Relaxed surfaces of Sr2Ru3O8 (C2/m)

Miller indices refer to the conventional cell with roughly a = 11.5 Å, b = 6.4 Å, c = 5.3 Å, beta = 110.6°. A slab's termination, or an adsorbate's site, needn't be the most stable one. Unless it was free, the lattice is the bulk crystal's, which may come from another functional.

A (100) slab (32 O, 12 Ru and 8 Sr atoms), relaxed in r2SCAN:
52
Lattice="5.2723 0 0 -0.0006 12.6906 0 0 0 25.4974" pbc="T T F"
Sr 3.239 0 8.11
Sr 3.237 6.344 8.117
O 0.156 6.345 8.85
O 0.151 12.689 8.859
O 2.264 1.823 9.034
O 2.263 4.512 9.026
O 2.265 8.176 9.026
O 2.266 10.866 9.035
O 4.982 3.169 9.075
O 4.984 9.519 9.076
Ru 0.623 1.562 10.023
Ru 0.624 4.781 10.016
Ru 0.625 7.908 10.017
Ru 0.624 11.127 10.023
Ru 3.257 3.171 10.063
Ru 3.259 9.517 10.063
O 1.214 -0.001 11.094
O 4.253 1.771 11.094
O 1.459 3.173 11.055
O 4.253 4.579 11.087
O 1.22 6.344 11.082
O 4.255 8.111 11.088
O 1.461 9.515 11.056
O 4.255 10.918 11.095
Sr 3.226 6.346 12.449
Sr 3.227 12.689 12.449
Sr 5.265 3.174 13.049
Sr 5.266 9.517 13.049
O 4.239 1.401 14.403
O 2.006 3.173 14.404
O 4.237 4.945 14.402
O 1.758 6.348 14.442
O 4.237 7.752 14.409
O 1.999 9.519 14.415
O 4.239 11.284 14.411
O 1.76 12.689 14.442
Ru 5.235 0.001 15.435
Ru 5.233 6.345 15.434
Ru 2.597 1.61 15.474
Ru 2.595 4.736 15.474
Ru 2.594 7.955 15.481
Ru 2.595 11.082 15.481
O 3.51 0.003 16.422
O 3.508 6.343 16.422
O 0.956 1.349 16.463
O 0.953 4.996 16.462
O 0.955 7.687 16.471
O 0.956 11.351 16.472
O 3.068 3.174 16.638
O 3.064 9.518 16.647
Sr 5.253 3.172 17.387
Sr 5.254 9.519 17.38

A (100) slab with CH3 added as an adsorbate (1 C, 3 H, 64 O, 24 Ru and 16 Sr atoms, net moment 1 μB), relaxed in r2SCAN with the first 52 atoms held:
108
Lattice="10.5446 0 0 -0.0006 12.6906 0 0 0 25.4974" pbc="T T F"
Sr 3.239 0 6.86
Sr 8.511 0 6.86
Sr 3.237 6.344 6.867
Sr 8.51 6.344 6.867
O 0.156 6.345 7.6
O 5.428 6.345 7.6
O 0.151 12.689 7.609
O 5.423 12.689 7.609
O 2.264 1.823 7.784
O 7.537 1.823 7.784
O 4.982 3.169 7.825
O 10.254 3.169 7.825
O 2.263 4.512 7.776
O 7.536 4.512 7.776
O 2.265 8.176 7.776
O 7.537 8.176 7.776
O 4.984 9.519 7.826
O 10.256 9.519 7.826
O 2.266 10.866 7.785
O 7.539 10.866 7.785
Ru 0.623 1.562 8.773
Ru 5.896 1.562 8.773
Ru 3.257 3.171 8.813
Ru 8.53 3.171 8.813
Ru 0.624 4.781 8.766
Ru 5.896 4.781 8.766
Ru 0.625 7.908 8.767
Ru 5.898 7.908 8.767
Ru 3.259 9.517 8.813
Ru 8.531 9.517 8.813
Ru 0.624 11.127 8.773
Ru 5.897 11.127 8.773
O 1.214 -0.001 9.844
O 6.487 -0.001 9.844
O 4.253 1.771 9.844
O 9.526 1.771 9.844
O 1.459 3.173 9.805
O 6.732 3.173 9.805
O 4.253 4.579 9.837
O 9.525 4.579 9.837
O 1.22 6.344 9.832
O 6.493 6.344 9.832
O 4.255 8.111 9.838
O 9.527 8.111 9.838
O 1.461 9.515 9.806
O 6.733 9.515 9.806
O 4.255 10.918 9.845
O 9.527 10.918 9.845
Sr 3.226 6.346 11.199
Sr 8.498 6.346 11.199
Sr 3.227 12.689 11.199
Sr 8.499 12.689 11.199
Sr 5.264 3.184 11.81
Sr 10.521 3.184 11.75
Sr 5.307 9.503 11.809
Sr 10.513 9.508 11.82
O 7.417 9.52 13.039
O 4.18 1.423 13.126
O 9.558 7.654 13.14
O 4.206 7.753 13.075
O 2.041 9.511 13.102
O 4.232 11.302 13.068
O 9.562 11.376 13.125
O 7.047 12.687 13.149
O 7.224 3.175 13.2
O 4.174 4.906 13.156
O 7.051 6.338 13.159
O 1.756 12.682 13.225
O 9.568 1.539 13.349
O 1.762 6.334 13.251
O 1.795 3.179 13.393
O 9.565 4.801 13.376
Ru 5.219 12.662 14.11
Ru 5.215 6.373 14.16
Ru 7.893 7.948 14.184
Ru 2.622 8.001 14.183
Ru 2.617 11.064 14.199
Ru 7.905 11.084 14.169
Ru 2.616 1.575 14.309
Ru 7.804 1.601 14.259
Ru 2.618 4.709 14.305
Ru 7.778 4.753 14.285
Ru 10.538 6.347 14.279
Ru 10.537 12.682 14.261
O 6.221 7.775 15.116
O 6.225 11.279 15.088
O 6.156 1.257 15.199
O 8.759 6.361 15.199
O 0.967 7.809 15.198
O 0.969 11.224 15.183
O 3.542 12.651 15.157
O 8.763 12.68 15.186
Sr 10.417 3.167 15.325
O 6.157 5.054 15.263
O 3.454 6.396 15.335
O 3.204 9.529 15.321
O 8.361 9.526 15.334
O 1.057 1.189 15.386
O 3.214 3.145 15.413
O 1.064 5.131 15.408
O 8.074 3.155 15.512
Sr 5.428 3.132 16.231
Sr 5.348 9.55 16.212
Sr 10.469 9.52 16.246
C 3.497 6.445 16.736
H 2.655 5.878 17.142
H 4.453 6.046 17.1
H 3.391 7.486 17.078

A (100) slab with CH3 added as an adsorbate (1 C, 3 H, 64 O, 24 Ru and 16 Sr atoms, net moment 1 μB), relaxed in r2SCAN with the first 52 atoms held:
108
Lattice="10.5446 0 0 -0.0006 12.6906 0 0 0 25.4974" pbc="T T F"
Sr 3.239 0 6.86
Sr 8.511 0 6.86
Sr 3.237 6.344 6.867
Sr 8.51 6.344 6.867
O 0.156 6.345 7.6
O 5.428 6.345 7.6
O 0.151 12.689 7.609
O 5.423 12.689 7.609
O 2.264 1.823 7.784
O 7.537 1.823 7.784
O 4.982 3.169 7.825
O 10.254 3.169 7.825
O 2.263 4.512 7.776
O 7.536 4.512 7.776
O 2.265 8.176 7.776
O 7.537 8.176 7.776
O 4.984 9.519 7.826
O 10.256 9.519 7.826
O 2.266 10.866 7.785
O 7.539 10.866 7.785
Ru 0.623 1.562 8.773
Ru 5.896 1.562 8.773
Ru 3.257 3.171 8.813
Ru 8.53 3.171 8.813
Ru 0.624 4.781 8.766
Ru 5.896 4.781 8.766
Ru 0.625 7.908 8.767
Ru 5.898 7.908 8.767
Ru 3.259 9.517 8.813
Ru 8.531 9.517 8.813
Ru 0.624 11.127 8.773
Ru 5.897 11.127 8.773
O 1.214 -0.001 9.844
O 6.487 -0.001 9.844
O 4.253 1.771 9.844
O 9.526 1.771 9.844
O 1.459 3.173 9.805
O 6.732 3.173 9.805
O 4.253 4.579 9.837
O 9.525 4.579 9.837
O 1.22 6.344 9.832
O 6.493 6.344 9.832
O 4.255 8.111 9.838
O 9.527 8.111 9.838
O 1.461 9.515 9.806
O 6.733 9.515 9.806
O 4.255 10.918 9.845
O 9.527 10.918 9.845
Sr 3.226 6.346 11.199
Sr 8.498 6.346 11.199
Sr 3.227 12.689 11.199
Sr 8.499 12.689 11.199
Sr 5.296 3.174 11.802
Sr 10.523 3.169 11.819
Sr 0.011 9.509 11.757
Sr 5.276 9.521 11.815
O 7.41 3.16 13.032
O 9.556 1.31 13.119
O 4.237 1.399 13.083
O 2.026 3.18 13.097
O 4.205 4.941 13.072
O 9.553 5.033 13.12
O 4.225 7.734 13.104
O 4.204 11.285 13.131
O 1.765 0.013 13.23
O 7.064 6.372 13.167
O 7.267 9.496 13.203
O 7.059 12.678 13.163
O 1.765 6.401 13.304
O 9.574 11.149 13.349
O 9.62 7.865 13.427
O 1.78 9.55 13.43
Ru 5.228 0.029 14.129
Ru 5.223 6.324 14.114
Ru 2.617 1.639 14.197
Ru 7.908 1.601 14.17
Ru 2.626 4.716 14.198
Ru 7.891 4.733 14.167
Ru 0.004 0.011 14.264
Ru 10.524 6.293 14.286
Ru 2.693 7.94 14.337
Ru 7.814 7.945 14.295
Ru 2.632 11.115 14.316
Ru 7.814 11.087 14.273
O 6.235 1.413 15.108
O 6.205 4.919 15.079
O 8.768 0.011 15.191
O 3.557 0.067 15.162
O 0.962 1.479 15.176
O 0.938 4.902 15.211
O 3.558 6.269 15.181
O 8.76 6.265 15.22
O 6.176 7.628 15.222
Sr 10.462 9.568 15.24
O 6.167 11.406 15.212
O 3.165 3.179 15.333
O 8.379 3.173 15.315
O 3.234 9.547 15.419
O 1.073 11.536 15.409
O 8.115 9.524 15.521
O 1.062 7.545 15.623
Sr 5.299 3.164 16.189
Sr 5.425 9.521 16.241
Sr 10.472 3.147 16.263
C 1.322 7.132 16.945
H 2.068 6.334 16.96
H 0.392 6.78 17.408
H 1.712 7.984 17.517

A (100) slab with CH3 added as an adsorbate (1 C, 3 H, 64 O, 24 Ru and 16 Sr atoms, net moment 1 μB), relaxed in r2SCAN with the first 52 atoms held:
108
Lattice="10.5446 0 0 -0.0006 12.6906 0 0 0 25.4974" pbc="T T F"
Sr 3.239 0 6.86
Sr 8.511 0 6.86
Sr 3.237 6.344 6.867
Sr 8.51 6.344 6.867
O 0.156 6.345 7.6
O 5.428 6.345 7.6
O 0.151 12.689 7.609
O 5.423 12.689 7.609
O 2.264 1.823 7.784
O 7.537 1.823 7.784
O 4.982 3.169 7.825
O 10.254 3.169 7.825
O 2.263 4.512 7.776
O 7.536 4.512 7.776
O 2.265 8.176 7.776
O 7.537 8.176 7.776
O 4.984 9.519 7.826
O 10.256 9.519 7.826
O 2.266 10.866 7.785
O 7.539 10.866 7.785
Ru 0.623 1.562 8.773
Ru 5.896 1.562 8.773
Ru 3.257 3.171 8.813
Ru 8.53 3.171 8.813
Ru 0.624 4.781 8.766
Ru 5.896 4.781 8.766
Ru 0.625 7.908 8.767
Ru 5.898 7.908 8.767
Ru 3.259 9.517 8.813
Ru 8.531 9.517 8.813
Ru 0.624 11.127 8.773
Ru 5.897 11.127 8.773
O 1.214 -0.001 9.844
O 6.487 -0.001 9.844
O 4.253 1.771 9.844
O 9.526 1.771 9.844
O 1.459 3.173 9.805
O 6.732 3.173 9.805
O 4.253 4.579 9.837
O 9.525 4.579 9.837
O 1.22 6.344 9.832
O 6.493 6.344 9.832
O 4.255 8.111 9.838
O 9.527 8.111 9.838
O 1.461 9.515 9.806
O 6.733 9.515 9.806
O 4.255 10.918 9.845
O 9.527 10.918 9.845
Sr 3.226 6.346 11.199
Sr 8.498 6.346 11.199
Sr 3.227 12.689 11.199
Sr 8.499 12.689 11.199
Sr 5.293 3.169 11.804
Sr 10.491 3.18 11.819
Sr 0.02 9.507 11.763
Sr 5.259 9.509 11.813
O 7.418 3.173 13.02
O 9.553 1.299 13.128
O 4.227 1.361 13.082
O 2.004 3.111 13.06
O 4.184 4.907 13.058
O 9.531 5.051 13.11
O 4.26 7.729 13.119
O 7.044 0.011 13.167
O 1.734 6.352 13.226
O 7.04 6.388 13.151
O 7.208 9.544 13.217
O 4.196 11.249 13.201
O 1.752 12.602 13.236
O 9.553 7.913 13.37
O 9.553 11.144 13.364
O 1.802 9.499 13.482
Ru 5.224 0.041 14.148
Ru 5.187 6.32 14.093
Ru 2.587 1.606 14.186
Ru 7.901 1.624 14.17
Ru 2.564 4.688 14.155
Ru 7.893 4.749 14.158
Ru 10.518 6.346 14.29
Ru 2.582 7.863 14.336
Ru 7.779 7.945 14.268
Ru 2.61 11.133 14.339
Ru 7.79 11.104 14.275
Ru 10.52 12.676 14.276
O 6.22 1.463 15.101
O 6.192 4.921 15.055
O 3.509 6.21 15.135
O 8.757 0.039 15.191
O 3.542 0.062 15.187
O 0.944 1.425 15.185
O 0.923 4.847 15.166
O 8.73 6.335 15.191
O 6.152 7.615 15.227
O 3.122 3.14 15.284
O 8.391 3.193 15.298
Sr 10.403 9.491 15.276
O 6.161 11.459 15.256
O 1.053 11.471 15.439
O 1.012 7.494 15.464
O 8.067 9.536 15.54
O 3.281 9.538 15.655
Sr 5.241 3.203 16.172
Sr 10.483 3.151 16.26
Sr 5.68 9.515 16.318
C 2.764 9.533 16.968
H 2.173 8.629 17.146
H 2.168 10.431 17.161
H 3.568 9.531 17.739

A (100) slab (64 O, 24 Ru and 16 Sr atoms), relaxed in r2SCAN with the first 52 atoms held:
104
Lattice="10.5446 0 0 -0.0006 12.6906 0 0 0 25.4974" pbc="T T F"
Sr 3.239 0 6.86
Sr 8.511 0 6.86
Sr 3.237 6.344 6.867
Sr 8.51 6.344 6.867
O 0.156 6.345 7.6
O 5.428 6.345 7.6
O 0.151 12.689 7.609
O 5.423 12.689 7.609
O 2.264 1.823 7.784
O 7.537 1.823 7.784
O 4.982 3.169 7.825
O 10.254 3.169 7.825
O 2.263 4.512 7.776
O 7.536 4.512 7.776
O 2.265 8.176 7.776
O 7.537 8.176 7.776
O 4.984 9.519 7.826
O 10.256 9.519 7.826
O 2.266 10.866 7.785
O 7.539 10.866 7.785
Ru 0.623 1.562 8.773
Ru 5.896 1.562 8.773
Ru 3.257 3.171 8.813
Ru 8.53 3.171 8.813
Ru 0.624 4.781 8.766
Ru 5.896 4.781 8.766
Ru 0.625 7.908 8.767
Ru 5.898 7.908 8.767
Ru 3.259 9.517 8.813
Ru 8.531 9.517 8.813
Ru 0.624 11.127 8.773
Ru 5.897 11.127 8.773
O 1.214 -0.001 9.844
O 6.487 -0.001 9.844
O 4.253 1.771 9.844
O 9.526 1.771 9.844
O 1.459 3.173 9.805
O 6.732 3.173 9.805
O 4.253 4.579 9.837
O 9.525 4.579 9.837
O 1.22 6.344 9.832
O 6.493 6.344 9.832
O 4.255 8.111 9.838
O 9.527 8.111 9.838
O 1.461 9.515 9.806
O 6.733 9.515 9.806
O 4.255 10.918 9.845
O 9.527 10.918 9.845
Sr 3.226 6.346 11.199
Sr 8.498 6.346 11.199
Sr 3.227 12.689 11.199
Sr 8.499 12.689 11.199
Sr 5.265 3.173 11.808
Sr 10.529 3.174 11.755
Sr 5.297 9.513 11.805
Sr 10.534 9.513 11.827
O 4.184 1.423 13.131
O 4.181 4.917 13.133
O 4.238 7.72 13.073
O 9.55 7.659 13.135
O 2.063 9.513 13.095
O 7.401 9.511 13.052
O 4.241 11.309 13.072
O 9.556 11.368 13.127
O 7.242 3.17 13.191
O 1.757 6.346 13.239
O 7.045 6.34 13.166
O 1.76 12.678 13.232
O 7.053 12.684 13.158
O 9.569 1.532 13.356
O 1.779 3.168 13.403
O 9.564 4.806 13.363
Ru 5.215 6.363 14.135
Ru 5.221 12.664 14.124
Ru 7.895 7.946 14.184
Ru 2.624 7.971 14.203
Ru 2.626 11.055 14.2
Ru 7.901 11.079 14.178
Ru 2.617 1.583 14.311
Ru 7.808 1.596 14.264
Ru 7.803 4.74 14.271
Ru 2.615 4.752 14.315
Ru 10.537 6.353 14.273
Ru 10.541 12.675 14.264
O 6.215 7.756 15.111
O 6.223 11.27 15.101
O 6.157 1.274 15.206
O 6.149 5.058 15.213
O 3.538 6.375 15.17
O 8.758 6.354 15.198
O 0.972 7.815 15.184
O 0.972 11.212 15.179
O 3.549 12.653 15.164
O 8.762 12.673 15.19
Sr 10.443 3.166 15.325
O 3.207 9.516 15.311
O 8.366 9.514 15.336
O 1.06 1.179 15.389
O 3.207 3.165 15.405
O 1.057 5.153 15.392
O 8.089 3.166 15.501
Sr 5.4 3.162 16.229
Sr 5.328 9.52 16.217
Sr 10.478 9.515 16.255
